Relaxed surfaces of Mo2AlC (P63/mmc)

Miller indices refer to the conventional cell with roughly a = 3.0 Å, c = 13.5 Å. A slab's termination, or an adsorbate's site, needn't be the most stable one. Unless it was free, the lattice is the bulk crystal's, which may come from another functional.

A (10-10) slab (8 Al, 8 C and 16 Mo atoms), relaxed in r2SCAN:
32
Lattice="3.0113 0 0 0 13.454 0 0 0 25.8809" pbc="T T F"
Al 1.506 3.363 7.449
Mo 0 1.29 8.397
Mo 0 5.437 8.397
C 1.506 6.772 8.87
C 1.506 13.409 8.87
Mo 0 7.842 9.878
Mo 0 12.339 9.878
Al 0 3.363 10.027
Al 1.506 10.09 10.629
Mo 1.506 1.162 10.807
Mo 1.506 5.565 10.807
C 0 6.793 11.62
C 0 13.388 11.62
Al 1.506 3.363 12.523
Mo 1.506 7.959 12.539
Mo 1.506 12.222 12.539
Mo 0 1.232 13.342
Mo 0 5.495 13.342
Al 0 10.09 13.358
C 1.506 0.066 14.261
C 1.506 6.661 14.261
Mo 0 7.889 15.073
Mo 0 12.292 15.073
Al 0 3.363 15.252
Al 1.506 10.09 15.854
Mo 1.506 1.115 16.003
Mo 1.506 5.612 16.003
C 0 0.045 17.011
C 0 6.682 17.011
Mo 1.506 8.017 17.484
Mo 1.506 12.164 17.484
Al 0 10.09 18.432

A (10-11) slab (8 Al, 8 C and 16 Mo atoms), relaxed in r2SCAN with the first 13 atoms held:
32
Lattice="3.0113 0 0 1.5057 13.7044 0 0 0 25.6896" pbc="T T F"
C 3.011 5.611 10.932
Al 1.506 2.144 11.146
Mo 1.506 13.56 11.587
Mo 1.506 6.625 12.014
C 3.011 12.216 12.212
Mo 3.011 4.102 12.41
Mo 1.506 10.871 12.837
Al 3.011 8.583 13.279
C 1.506 5.115 13.492
Al 3.011 1.648 13.706
Mo 3.011 13.064 14.148
Mo 3.011 6.129 14.574
C 1.506 11.719 14.773
Mo 3.011 5.026 7.503
C 1.506 6.159 8.236
Al 3.011 2.568 8.506
Mo 1.506 0.369 9.24
Mo 3.011 7.024 9.456
C 1.506 12.685 9.48
Mo 1.506 4.589 9.872
Mo 3.011 11.457 10.3
Al 1.506 9.106 10.581
Mo 1.506 3.69 15.083
Mo 3.011 10.399 15.372
Al 1.506 8.119 15.755
C 3.011 4.59 16.233
Al 1.506 1.134 16.262
Mo 1.506 12.519 16.673
Mo 1.506 5.793 16.96
C 3.011 11.287 17.466
Mo 1.506 9.875 17.714
Al 3.011 7.669 18.271

A (20-21) slab (16 Al, 16 C and 32 Mo atoms), relaxed in r2SCAN with the first 28 atoms held:
64
Lattice="3.0113 0 0 1.5057 27.034 0 0 0 26.7011" pbc="T T F"
Mo 1.506 18.472 11.184
Al 1.506 2.761 11.408
C 3.011 12.888 11.516
Al 1.506 23.015 11.624
Mo 1.506 7.304 11.848
Mo 3.011 0.524 12.064
C 3.011 19.584 12.165
Mo 1.506 11.609 12.265
Mo 3.011 4.829 12.481
Al 1.506 16.152 12.705
C 3.011 26.279 12.814
Al 3.011 9.373 12.922
Mo 1.506 20.695 13.146
Mo 3.011 13.916 13.362
C 1.506 5.941 13.463
Mo 1.506 25 13.563
Mo 3.011 18.221 13.779
Al 3.011 2.509 14.003
C 1.506 12.636 14.112
Al 3.011 22.764 14.22
Mo 3.011 7.052 14.444
Mo 1.506 0.273 14.66
C 1.506 19.332 14.76
Mo 3.011 11.357 14.861
Mo 1.506 4.578 15.077
Al 3.011 15.9 15.301
C 1.506 26.028 15.409
Al 1.506 9.121 15.518
Mo 3.011 5.277 7.513
Al 1.506 16.653 7.64
C 1.506 6.481 8.126
Mo 3.011 14.488 8.389
Al 3.011 2.918 8.745
C 1.506 13.122 8.756
Mo 3.011 18.634 8.789
Mo 3.011 7.466 9.251
C 1.506 19.907 9.419
Mo 1.506 0.797 9.682
Mo 3.011 11.972 9.674
Mo 1.506 5.071 9.898
C 1.506 26.468 10.06
Al 1.506 9.643 10.177
Al 3.011 16.396 10.183
Mo 3.011 20.855 10.551
C 3.011 6.203 10.842
Mo 1.506 14.159 10.796
Mo 3.011 25.323 10.995
Mo 3.011 20.434 15.711
Mo 1.506 13.566 15.944
Mo 3.011 24.759 16.127
C 3.011 5.61 16.17
Mo 1.506 18.06 16.374
Al 1.506 2.215 16.617
Al 1.506 22.517 16.727
Mo 1.506 6.857 16.832
C 3.011 12.426 16.877
Mo 1.506 26.983 17.234
Mo 1.506 11.061 17.264
C 3.011 19.014 17.498
Al 3.011 8.86 17.992
Mo 1.506 20.29 18.121
C 3.011 25.825 18.135
Mo 1.506 24.443 18.51
Al 3.011 22.279 19.262

A (0001) slab (2 Al, 2 C and 4 Mo atoms), relaxed in r2SCAN with the first 3 atoms held:
8
Lattice="3.0113 0 0 -1.5057 2.6079 0 0 0 25.8713" pbc="T T F"
C 0 0 10.653
Mo 1.506 0.869 11.854
Al 0 1.739 14.017
Al 1.506 0.869 7.308
Mo 0 1.739 9.447
Mo 1.506 0.869 16.174
C 0 0 17.393
Mo 0 1.739 18.525
